Relaxed structures from a DFT study of atomic O adsorbed on bare NiAl(110)

They can include metastable forms and reference structures, such as a clean host or a free molecule. Learned potentials proposed many of the starting structures, and made any amorphous part.

A slab (Al32Ni32O), relaxed in r2SCAN+rVV10 with the first 32 atoms held:
65
Lattice="11.4299 0 0 -5.7149 8.0822 0 0 0 23" pbc="T T F"
Al 1.429 0 5
Al 4.286 0 5
Al 7.144 0 5
Al 10.001 0 5
Ni 0 2.021 5
Ni 2.857 2.021 5
Ni 5.715 2.021 5
Ni 8.572 2.021 5
Al -1.429 4.041 5
Al 1.429 4.041 5
Al 4.286 4.041 5
Al 7.144 4.041 5
Ni -2.857 6.062 5
Ni 0 6.062 5
Ni 2.857 6.062 5
Ni 5.715 6.062 5
Ni 0 0 7.021
Ni 2.857 0 7.021
Ni 5.715 0 7.021
Ni 8.572 0 7.021
Al -1.429 2.021 7.021
Al 1.429 2.021 7.021
Al 4.286 2.021 7.021
Al 7.144 2.021 7.021
Ni -2.857 4.041 7.021
Ni 0 4.041 7.021
Ni 2.857 4.041 7.021
Ni 5.715 4.041 7.021
Al -4.286 6.062 7.021
Al -1.429 6.062 7.021
Al 1.429 6.062 7.021
Al 4.286 6.062 7.021
Al 4.283 0 9.02
Al 7.153 0.007 9.05
Ni 0.01 2.025 8.999
Ni 2.861 2.006 9.005
Ni 5.706 2.026 9.006
Al 1.429 4.041 9.029
Al 4.287 4.042 9.027
Al 7.139 4.049 9.039
Al -1.425 4.051 9.039
Ni 2.858 6.045 9.003
Ni -2.858 6.063 9.022
Ni 0.03 6.08 9.045
Ni 5.686 6.081 9.046
Al -4.279 8.081 9.019
Al 9.991 0.007 9.053
Ni 8.572 2.01 9.06
Ni 0.047 0.022 10.913
Ni 2.856 0.008 10.934
Ni 5.674 0.018 10.913
Ni 2.859 3.97 10.889
Ni -2.856 4.078 10.945
Ni 0.023 4.072 10.945
Ni 5.696 4.075 10.945
Ni 8.568 0.154 10.995
Al 1.43 2.027 11.145
Al -1.394 2.082 11.13
Al 7.106 2.084 11.138
Al 4.294 2.026 11.151
Al -4.291 6.08 11.162
Al -1.422 6.081 11.157
Al 1.436 6.057 11.225
Al 4.283 6.059 11.229
O 2.858 6.651 12.153

A slab (Al32Ni32O), relaxed in rev-vdW-DF2 with the first 32 atoms held:
65
Lattice="11.5225 0 0 -5.7612 8.1476 0 0 0 23.1863" pbc="T T F"
Al 1.441 0 5.04
Al 4.321 0 5.04
Al 7.202 0 5.04
Al 10.082 0 5.04
Ni 0 2.037 5.04
Ni 2.88 2.037 5.04
Ni 5.761 2.037 5.04
Ni 8.641 2.037 5.04
Al -1.441 4.074 5.04
Al 1.441 4.074 5.04
Al 4.321 4.074 5.04
Al 7.202 4.074 5.04
Ni -2.88 6.111 5.04
Ni 0 6.111 5.04
Ni 2.88 6.111 5.04
Ni 5.761 6.111 5.04
Ni 0 0 7.078
Ni 2.88 0 7.078
Ni 5.761 0 7.078
Ni 8.641 0 7.078
Al -1.441 2.037 7.078
Al 1.441 2.037 7.078
Al 4.321 2.037 7.078
Al 7.202 2.037 7.078
Ni -2.88 4.074 7.078
Ni 0 4.074 7.078
Ni 2.88 4.074 7.078
Ni 5.761 4.074 7.078
Al -4.321 6.111 7.078
Al -1.441 6.111 7.078
Al 1.441 6.111 7.078
Al 4.321 6.111 7.078
Al 4.318 0 9.095
Al 7.212 0.006 9.126
Al 10.07 0.006 9.13
Ni 0.009 2.042 9.066
Ni 2.884 2.022 9.073
Ni 5.752 2.043 9.074
Ni 8.641 2.029 9.131
Al -1.437 4.086 9.114
Al 1.439 4.074 9.103
Al 4.324 4.075 9.102
Al 7.197 4.083 9.114
Ni -2.882 6.113 9.091
Ni 0.032 6.13 9.116
Ni 2.881 6.093 9.075
Ni 5.73 6.132 9.117
Al -4.314 8.146 9.093
Ni 0.048 0.021 11.004
Ni 2.88 0.008 11.026
Ni 5.72 0.017 11.006
Ni 2.882 3.992 10.976
Ni -2.879 4.116 11.038
Ni 0.021 4.105 11.04
Ni 5.745 4.108 11.04
Ni 8.636 0.176 11.081
Al 1.441 2.04 11.245
Al -1.404 2.103 11.231
Al 7.162 2.104 11.239
Al 4.33 2.04 11.252
Al -4.325 6.132 11.263
Al -1.434 6.132 11.258
Al 1.446 6.102 11.327
Al 4.321 6.101 11.334
O 2.883 6.706 12.249

A slab (Al32Ni32O), relaxed in vdW-DF2 with the first 32 atoms held:
65
Lattice="11.7522 0 0 -5.8761 8.3101 0 0 0 23.6486" pbc="T T F"
Al 1.469 0 5.141
Al 4.407 0 5.141
Al 7.346 0 5.141
Al 10.283 0 5.141
Ni 0 2.078 5.141
Ni 2.938 2.078 5.141
Ni 5.876 2.078 5.141
Ni 8.814 2.078 5.141
Al -1.469 4.155 5.141
Al 1.469 4.155 5.141
Al 4.407 4.155 5.141
Al 7.346 4.155 5.141
Ni -2.938 6.233 5.141
Ni 0 6.233 5.141
Ni 2.938 6.233 5.141
Ni 5.876 6.233 5.141
Ni 0 0 7.219
Ni 2.938 0 7.219
Ni 5.876 0 7.219
Ni 8.814 0 7.219
Al -1.469 2.078 7.219
Al 1.469 2.078 7.219
Al 4.407 2.078 7.219
Al 7.346 2.078 7.219
Ni -2.938 4.155 7.219
Ni 0 4.155 7.219
Ni 2.938 4.155 7.219
Ni 5.876 4.155 7.219
Al -4.407 6.233 7.219
Al -1.469 6.233 7.219
Al 1.469 6.233 7.219
Al 4.407 6.233 7.219
Ni 0.008 2.083 9.235
Ni 2.942 2.055 9.24
Ni 5.867 2.086 9.242
Ni 2.938 6.214 9.233
Al 7.357 0.009 9.32
Al 10.269 0.008 9.324
Ni 8.814 2.078 9.302
Al -1.462 4.172 9.307
Al 1.469 4.154 9.295
Al 4.409 4.156 9.294
Al 7.338 4.169 9.307
Ni -2.939 6.236 9.261
Ni 0.042 6.253 9.289
Ni 5.834 6.255 9.291
Al -4.401 8.306 9.283
Al -1.471 8.308 9.284
Ni 0.051 0.011 11.241
Ni 5.83 0.008 11.243
Ni 2.941 4.03 11.207
Ni 2.939 0.003 11.262
Ni 8.808 0.235 11.317
Ni -2.936 4.207 11.276
Ni 0.027 4.188 11.283
Ni 5.857 4.19 11.283
Al 1.464 2.068 11.48
Al 4.423 2.069 11.486
Al -1.421 2.156 11.466
Al 7.293 2.156 11.475
Al -4.41 6.256 11.502
Al -1.463 6.254 11.498
Al 1.452 6.215 11.588
Al 4.436 6.209 11.598
O 2.944 6.794 12.435

A slab (Al32Ni32O), relaxed in RPBE with the first 32 atoms held:
65
Lattice="11.6665 0 0 -5.8332 8.2494 0 0 0 23.4761" pbc="T T F"
Al 1.459 0 5.104
Al 4.375 0 5.104
Al 7.292 0 5.104
Al 10.208 0 5.104
Ni 0 2.063 5.104
Ni 2.916 2.063 5.104
Ni 5.833 2.063 5.104
Ni 8.749 2.063 5.104
Al -1.459 4.125 5.104
Al 1.459 4.125 5.104
Al 4.375 4.125 5.104
Al 7.292 4.125 5.104
Ni -2.916 6.188 5.104
Ni 0 6.188 5.104
Ni 2.916 6.188 5.104
Ni 5.833 6.188 5.104
Ni 0 0 7.166
Ni 2.916 0 7.166
Ni 5.833 0 7.166
Ni 8.749 0 7.166
Al -1.459 2.063 7.166
Al 1.459 2.063 7.166
Al 4.375 2.063 7.166
Al 7.292 2.063 7.166
Ni -2.916 4.125 7.166
Ni 0 4.125 7.166
Ni 2.916 4.125 7.166
Ni 5.833 4.125 7.166
Al -4.375 6.188 7.166
Al -1.459 6.188 7.166
Al 1.459 6.188 7.166
Al 4.375 6.188 7.166
Al 4.371 -0.001 9.213
Al 7.302 0.007 9.244
Al 10.196 0.006 9.248
Ni 2.92 2.047 9.185
Ni 0.008 2.066 9.177
Ni 5.824 2.067 9.183
Ni 8.749 2.053 9.241
Al -1.454 4.137 9.233
Al 1.457 4.124 9.221
Al 4.378 4.125 9.22
Al 7.286 4.134 9.233
Ni -2.918 6.188 9.202
Ni 0.034 6.206 9.23
Ni 2.916 6.167 9.186
Ni 5.801 6.208 9.231
Al -4.367 8.248 9.212
Ni 2.918 4.039 11.124
Ni 0.049 0.021 11.154
Ni 2.916 0.007 11.178
Ni 5.79 0.017 11.155
Ni 8.745 0.169 11.235
Ni -2.915 4.164 11.189
Ni 0.023 4.158 11.19
Ni 5.815 4.162 11.19
Al -1.421 2.126 11.348
Al 1.457 2.065 11.364
Al 4.384 2.065 11.369
Al 7.251 2.127 11.356
Al -4.379 6.207 11.382
Al -1.452 6.207 11.378
Al 1.475 6.184 11.445
Al 4.363 6.184 11.45
O 2.918 6.763 12.411
